Relaxed crystal structures

MnCo20Al2B7 (Fm-3m), relaxed in r2SCAN:
{"group": "Fm-3m", "cell": {"a": 10.447}, "sites": [["Co", "32f", 0.3833, 0.3833, 0.3833], ["Co", "48h", 0, 0.1728, 0.1728], ["Al", "8c", 0.25, 0.25, 0.25], ["B", "24e", 0.2686, 0, 0], ["B", "4b", 0.5, 0.5, 0.5], ["Mn", "4a", 0, 0, 0]]}
